Relaxed structures: AgSe2O5

Biaxial strain was applied to AgSe2O5 in the (001) plane. Positive strain is tensile. Indices refer to the conventional cell of the ordered crystal (C2/c). The atoms and the rest of the lattice relaxed, so that the only stress is the imposed one.

AgSe2O5 (C2/c), relaxed in rev-vdW-DF2 (VASP):
{"group": "C2/c", "cell": {"a": 12.288, "b": 5.644, "c": 7.424, "beta": 110.01}, "sites": [["Ag", "4a", 0, 0, 0], ["O", "4e", 0, 0.4261, 0.75], ["O", "8f", 0.1333, 0.2437, 0.5059], ["O", "8f", 0.1359, 0.2465, 0.1427], ["Se", "8f", 0.1444, 0.4285, 0.3295]]}

AgSe2O5 (C2/c), relaxed in optPBE-vdW (VASP):
{"group": "C2/c", "cell": {"a": 12.519, "b": 5.712, "c": 7.624, "beta": 109.72}, "sites": [["Ag", "4a", 0, 0, 0], ["O", "4e", 0, 0.428, 0.75], ["O", "8f", 0.1314, 0.244, 0.5009], ["O", "8f", 0.1347, 0.2446, 0.1453], ["Se", "8f", 0.1418, 0.4243, 0.3274]]}

AgSe2O5 (C2/c), -1.5% biaxial strain in the (001) plane, relaxed in r2SCAN+D3(BJ) (VASP):
{"group": "C2/c", "cell": {"a": 12.129, "b": 5.494, "c": 7.517, "beta": 110.13}, "sites": [["Ag", "4a", 0, 0, 0], ["O", "4e", 0, 0.4184, 0.75], ["O", "8f", 0.1328, 0.2498, 0.5028], ["O", "8f", 0.1361, 0.2477, 0.1502], ["Se", "8f", 0.1444, 0.4343, 0.3306]]}

AgSe2O5 (C2/c), -1.5% biaxial strain in the (001) plane, relaxed in rev-vdW-DF2 (VASP):
{"group": "C2/c", "cell": {"a": 12.103, "b": 5.559, "c": 7.499, "beta": 109.76}, "sites": [["Ag", "4a", 0, 0, 0], ["O", "4e", 0, 0.4197, 0.75], ["O", "8f", 0.1339, 0.2469, 0.5051], ["O", "8f", 0.1384, 0.2456, 0.1466], ["Se", "8f", 0.1465, 0.4325, 0.3301]]}

AgSe2O5 (C2/c), -1.5% biaxial strain in the (001) plane, relaxed in optPBE-vdW (VASP):
{"group": "C2/c", "cell": {"a": 12.333, "b": 5.625, "c": 7.711, "beta": 109.4}, "sites": [["Ag", "4a", 0, 0, 0], ["O", "4e", 0, 0.4214, 0.75], ["O", "8f", 0.1318, 0.2478, 0.5], ["O", "8f", 0.1371, 0.2431, 0.1495], ["Se", "8f", 0.1437, 0.4282, 0.3277]]}

AgSe2O5 (C2/c), -3% biaxial strain in the (001) plane, relaxed in r2SCAN+D3(BJ) (VASP):
{"group": "C2/c", "cell": {"a": 11.945, "b": 5.411, "c": 7.628, "beta": 109.79}, "sites": [["Ag", "4a", 0, 0, 0], ["O", "4e", 0, 0.4117, 0.75], ["O", "8f", 0.1329, 0.2555, 0.5031], ["O", "8f", 0.1383, 0.2441, 0.1567], ["Se", "8f", 0.1462, 0.4377, 0.3316]]}

AgSe2O5 (C2/c), -3% biaxial strain in the (001) plane, relaxed in rev-vdW-DF2 (VASP):
{"group": "C2/c", "cell": {"a": 11.919, "b": 5.475, "c": 7.606, "beta": 109.47}, "sites": [["Ag", "4a", 0, 0, 0], ["O", "4e", 0, 0.4128, 0.75], ["O", "8f", 0.134, 0.2516, 0.5048], ["O", "8f", 0.1406, 0.2432, 0.1523], ["Se", "8f", 0.1483, 0.4361, 0.331]]}

AgSe2O5 (C2/c), -3% biaxial strain in the (001) plane, relaxed in optPBE-vdW (VASP):
{"group": "C2/c", "cell": {"a": 12.145, "b": 5.539, "c": 7.831, "beta": 109.01}, "sites": [["Ag", "4a", 0, 0, 0], ["O", "4e", 0, 0.4146, 0.75], ["O", "8f", 0.1317, 0.2538, 0.5], ["O", "8f", 0.1392, 0.2393, 0.1559], ["Se", "8f", 0.1454, 0.4314, 0.3285]]}

AgSe2O5 (C2/c), -4.5% biaxial strain in the (001) plane, relaxed in r2SCAN+D3(BJ) (VASP):
{"group": "C2/c", "cell": {"a": 11.76, "b": 5.327, "c": 7.831, "beta": 109.2}, "sites": [["Ag", "4a", 0, 0, 0], ["O", "4e", 0, 0.4051, 0.25], ["O", "8f", 0.1317, 0.2674, 0.0052], ["O", "8f", 0.1394, 0.2323, 0.6693], ["Se", "8f", 0.1472, 0.4392, 0.8333]]}

AgSe2O5 (C2/c), -4.5% biaxial strain in the (001) plane, relaxed in rev-vdW-DF2 (VASP):
{"group": "C2/c", "cell": {"a": 11.735, "b": 5.39, "c": 7.793, "beta": 108.98}, "sites": [["Ag", "4a", 0, 0, 0], ["O", "4e", 0, 0.4056, 0.25], ["O", "8f", 0.133, 0.2616, 0.006], ["O", "8f", 0.142, 0.2345, 0.6631], ["Se", "8f", 0.1496, 0.4382, 0.8325]]}

AgSe2O5 (C2/c), -4.5% biaxial strain in the (001) plane, relaxed in optPBE-vdW (VASP):
{"group": "C2/c", "cell": {"a": 11.957, "b": 5.453, "c": 8.036, "beta": 108.43}, "sites": [["Ag", "4a", 0, 0, 0], ["O", "4e", 0, 0.408, 0.25], ["O", "8f", 0.1306, 0.2651, 0.0015], ["O", "8f", 0.1404, 0.228, 0.6677], ["Se", "8f", 0.1465, 0.4328, 0.83]]}

AgSe2O5 (C2/c), -4.5% biaxial strain in the (001) plane, other dimensions held, relaxed in r2SCAN+D3(BJ) (VASP):
{"group": "C2/c", "cell": {"a": 11.76, "b": 5.327, "c": 7.4, "beta": 109.6}, "sites": [["Ag", "4a", 0, 0, 0], ["O", "4e", 0, 0.4065, 0.75], ["O", "8f", 0.1354, 0.2553, 0.508], ["O", "8f", 0.1408, 0.2481, 0.1535], ["Se", "8f", 0.149, 0.4455, 0.3335]]}

AgSe2O5 (C2/c), -4.5% biaxial strain in the (001) plane, other dimensions held, relaxed in rev-vdW-DF2 (VASP):
{"group": "C2/c", "cell": {"a": 11.735, "b": 5.39, "c": 7.386, "beta": 109.18}, "sites": [["Ag", "4a", 0, 0, 0], ["O", "4e", 0, 0.4081, 0.75], ["O", "8f", 0.1365, 0.2515, 0.5097], ["O", "8f", 0.1431, 0.2469, 0.149], ["Se", "8f", 0.1513, 0.4441, 0.3327]]}

AgSe2O5 (C2/c), -4.5% biaxial strain in the (001) plane, other dimensions held, relaxed in optPBE-vdW (VASP):
{"group": "C2/c", "cell": {"a": 11.958, "b": 5.453, "c": 7.589, "beta": 108.9}, "sites": [["Ag", "4a", 0, 0, 0], ["O", "4e", 0, 0.4087, 0.75], ["O", "8f", 0.1342, 0.2536, 0.5048], ["O", "8f", 0.1419, 0.2442, 0.1521], ["Se", "8f", 0.1484, 0.4397, 0.3303]]}
